Relaxed structures from a DFT study of N on O's site in a stack of amorphous HfO2 between TiN(001) electrodes with 5.2 more O per nm²

They can include metastable forms and reference structures, such as a clean host or a free molecule. Learned potentials proposed many of the starting structures, and made any amorphous part.

A periodic cell (Hf53N66O117Ti65), relaxed in HSE06:
301
Lattice="10.79 0 0 0 10.79 0 0.7237 -0.3621 28.615" pbc="T T T"
Ti 1.714 1.521 -0.002
Ti 0.933 5.587 -0.002
Ti 5.142 6.489 0.013
Ti 4.329 10.659 0.047
N 3.867 1.919 0.137
Ti 10.065 3.139 0.059
N 9.653 5.207 0.111
N 2.97 6.075 0.132
N 7.174 6.882 0.144
Ti 2.424 8.165 0.087
N 8.826 9.359 0.14
N 2.097 10.218 0.074
N 6.314 0.275 0.214
N 10.421 1.097 0.242
N 7.951 2.74 0.239
N 1.337 3.535 0.214
N 5.508 4.393 0.17
N 0.502 7.694 0.19
N 4.756 8.589 0.199
Ti 6.374 0.325 2.248
N 8.393 0.663 2.211
N 1.754 1.482 2.191
Ti 3.92 1.912 2.242
N 5.917 2.324 2.211
N 10.057 3.156 2.209
N 3.418 3.984 2.171
Ti 5.481 4.331 2.243
N 7.581 4.815 2.197
N 0.929 5.634 2.195
Ti 2.958 6.066 2.249
N 5.081 6.486 2.196
N 9.222 7.294 2.184
Ti 0.437 7.757 2.245
N 2.575 8.156 2.168
Ti 4.715 8.599 2.231
N 6.761 8.969 2.201
Ti 8.856 9.351 2.234
N 0.08 9.804 2.245
Ti 2.086 10.217 2.229
N 4.247 10.63 2.179
Ti 10.397 1.014 2.251
Ti 7.908 2.753 2.253
Ti 1.393 3.534 2.277
Ti 9.673 5.272 2.271
Ti 7.221 6.862 2.256
N 6.324 0.248 4.346
N 10.472 1.078 4.342
Ti 1.715 1.518 4.313
N 3.833 1.912 4.326
N 7.985 2.731 4.343
Ti 10.055 3.108 4.322
N 1.346 3.574 4.345
Ti 3.426 4.004 4.303
N 5.504 4.398 4.324
Ti 7.576 4.813 4.329
N 9.639 5.227 4.327
Ti 0.921 5.606 4.31
N 3.009 6.053 4.312
Ti 5.096 6.513 4.321
N 7.159 6.896 4.309
N 0.514 7.723 4.334
Ti 2.643 8.124 4.313
N 4.661 8.559 4.315
Ti 6.691 8.966 4.332
N 8.811 9.392 4.334
N 2.174 10.216 4.314
Ti 4.225 10.598 4.293
Ti 8.432 0.67 4.359
Ti 5.935 2.307 4.355
Ti 9.2 7.327 4.352
Ti 0.114 9.85 4.373
Ti 10.464 1.081 6.429
Ti 3.86 1.89 6.438
Ti 7.964 2.74 6.433
N 10.07 3.155 6.441
Ti 1.393 3.549 6.41
Ti 5.469 4.306 6.395
Ti 9.696 5.248 6.409
Ti 2.952 6.04 6.377
N 5.084 6.465 6.424
Ti 7.208 6.871 6.372
Ti 0.494 7.745 6.423
Ti 4.666 8.624 6.384
Ti 8.797 9.382 6.43
Ti 2.192 10.25 6.412
N 4.254 10.627 6.434
Ti 6.309 0.291 6.455
N 8.398 0.67 6.482
N 1.762 1.502 6.466
N 5.914 2.311 6.495
N 3.422 3.974 6.455
N 7.578 4.809 6.456
N 0.936 5.641 6.46
N 9.233 7.319 6.486
N 2.596 8.145 6.453
N 6.732 8.969 6.469
N 10.892 9.815 6.496
N 9.631 5.248 8.434
N 2.991 6.031 8.418
N 7.172 6.886 8.425
N 6.313 0.248 8.541
N 10.509 1.094 8.5
N 3.82 1.92 8.472
N 7.977 2.745 8.472
N 1.376 3.578 8.519
N 5.54 4.361 8.469
Ti 5.11 6.43 8.498
N 0.533 7.76 8.501
N 4.64 8.548 8.488
N 8.785 9.386 8.514
N 2.195 10.236 8.472
Ti 9.175 7.365 8.638
Ti 2.663 8.115 8.603
Ti 10.958 9.857 8.643
Ti 7.621 4.833 8.652
Ti 0.946 5.618 8.699
Ti 8.412 0.653 8.813
Ti 1.751 1.54 8.823
Ti 5.936 2.318 8.787
Ti 10.056 3.152 8.822
Ti 3.421 3.977 8.831
Ti 6.644 8.919 8.76
Ti 4.212 -0.078 8.979
O 5.059 6.149 10.316
O 0.67 5.8 10.446
O 8.573 0.83 10.523
O 5.716 2.441 10.547
O 9.969 3.426 10.505
O 7.633 4.903 10.524
O 9.32 7.368 10.52
O 2.654 7.964 10.461
O 6.424 8.549 10.548
O 0.27 9.791 10.492
O 3.696 3.845 10.595
O 4.145 0.229 10.654
O 1.836 1.476 10.67
Hf 5.781 4.412 11.303
Hf 0.637 7.84 11.27
Hf 9.629 5.22 11.573
Hf 4.369 7.569 11.606
Hf 7.943 8.418 11.927
Hf 3.73 2.034 11.965
Hf 0.988 0.187 12.062
O 7.372 10.365 12.4
Hf 8.404 1.334 12.482
O 7.263 2.92 12.538
O 1.604 9.106 12.628
O 5.505 6.087 12.693
O 10.898 6.532 12.674
O 9.753 8.864 12.653
O 8.312 6.468 12.796
O 2.987 6.782 12.843
O 10.412 1.334 12.925
O 2.399 3.45 13
O 4.835 3.636 12.989
O 4.532 8.982 12.969
O 2.537 0.842 13.134
O 10.007 4.109 13.106
O 4.959 1.143 13.57
O 6.993 8.272 13.735
Hf 3.372 5.123 13.913
Hf 6.109 10.12 14.037
Hf 0.684 3.27 14.109
Hf 9.767 7.425 14.134
Hf 2.821 8.589 14.25
O 7.499 1.086 14.445
Hf 6.271 2.778 14.42
Hf 6.657 6.283 14.418
O 7.402 4.449 14.697
O 1.61 4.917 14.959
O 0.816 7.774 14.966
Hf 3.315 0.929 15.196
O 4.923 5.208 15.211
O 4.388 9.848 15.24
O 1.889 10.09 15.248
O 1.715 2.089 15.517
O 8.566 6.432 15.53
O 3.202 6.975 15.479
O 9.272 8.845 15.496
O 10.111 0.606 15.82
O 10.165 3.297 15.762
O 4.758 2.384 15.863
O 6.832 9.923 16.01
O 6.201 7.281 16.178
Hf 11.01 9.535 16.298
O 7.347 2.717 16.426
Hf 8.71 4.482 16.37
Hf 1.373 6.439 16.541
Hf 8.25 0.741 16.591
Hf 7.886 8.223 17.027
Hf 11.123 1.951 17.122
Hf 4.567 6.385 17.078
O 3.545 0.438 17.21
O 10.486 5.484 17.176
Hf 5.082 9.825 17.306
O 0.607 7.978 17.529
Hf 5.664 2.742 17.692
O 4.031 8.232 17.668
O 9.017 9.851 17.747
O 0.839 0.04 17.832
O 6.43 0.781 17.908
O 5.735 4.748 17.874
O 2.735 5.795 17.905
N 9.372 1.656 18.147
O 8.369 4.357 18.347
O 8.183 6.723 18.304
O 6.503 8.869 18.487
O 1.721 2.257 18.612
Hf 2.682 0.488 19.069
Hf 9.96 5.976 19.089
O 4.502 2.035 19.246
Hf 10.095 -0.204 19.38
O 4.925 6.492 19.385
O 10.657 4.02 19.459
O 4.557 10.239 19.451
Hf 6.881 5.502 19.594
O 6.789 2.825 19.653
Hf 8.876 2.854 19.801
O 9.731 8.355 19.878
Hf 6.307 0.662 19.977
Hf 2.933 6.123 20.036
O 0.942 6.565 20.03
O 1.355 9.979 20.002
O 2.962 4.126 20.287
Hf 5.272 8.367 20.256
O 8.316 0.679 20.393
O 10.605 1.549 20.529
Hf 1.226 3.026 20.525
O 8.687 5.143 20.63
O 7.14 7.311 20.598
O 3.076 8.025 20.796
O 2.675 1.465 20.93
Hf 4.503 3.02 21.064
Hf 0.796 8.377 21.056
O 5.677 4.672 21.334
O 6.454 9.757 21.261
O 10.169 9.938 21.541
Hf 8.522 8.505 21.578
O 5.563 1.409 21.752
O 8.937 2.918 21.974
O 0.65 4.286 22.083
O 2.999 5.943 22.191
O 9.877 7.19 22.197
O 5.231 7.443 22.184
Hf 9.593 0.991 22.361
O 3.903 9.991 22.438
Hf 9.438 4.981 22.636
Hf 2.78 0.827 22.906
O 3.384 2.907 22.851
O 0.729 1.414 23.044
O 1.41 8.404 23.023
O 8.19 10.266 22.971
Hf 5.857 -0.162 23.143
Hf 3.477 7.886 23.084
Hf 5.869 5.649 23.15
O 7.735 5.935 23.212
Hf 1.999 4.805 23.518
O 6.33 3.752 24.217
O 10.891 5.749 24.209
O 4.312 1.01 24.312
O 6.924 1.104 24.351
O 9.268 3.903 24.44
O 3.874 4.626 24.479
O 6.556 9.233 24.5
O 1.879 0.003 24.61
O 9.456 1.199 24.559
O 4.98 6.817 24.61
O 2.384 6.666 24.66
Hf 11.215 7.743 24.722
O 9.653 8.857 24.674
O 3.978 9.048 24.737
O 1.219 3.388 24.875
Hf 4.726 2.861 24.99
Hf 8.303 10.2 25.129
Hf 11.399 1.498 25.201
Hf 7.854 2.646 25.216
Hf 10.468 4.617 25.963
Hf 5.563 8.284 25.967
Hf 3.647 5.819 26.125
Hf 2.943 9.952 26.134
O 1.185 8.884 26.387
O 6.126 2.494 26.496
O 10.148 6.657 26.615
O 10.131 -0.198 26.796
O 2.229 1.054 26.801
O 8.027 1.055 26.777
O 10.641 2.693 26.832
O 3.998 3.785 26.775
O 8.449 4.205 26.766
O 1.668 5.255 26.798
O 7.487 8.818 26.771
O 4.926 10.144 26.837
O 5.656 6.275 26.854
O 3.56 7.826 26.876
Ti 11.249 9.613 28.008
Ti 6.651 1.941 28.152
Ti 9.041 0.451 28.269
Ti 9.992 6.854 28.389
Ti 8.265 4.414 28.535
Ti 4.151 3.59 28.582
Ti 7.518 8.604 28.564
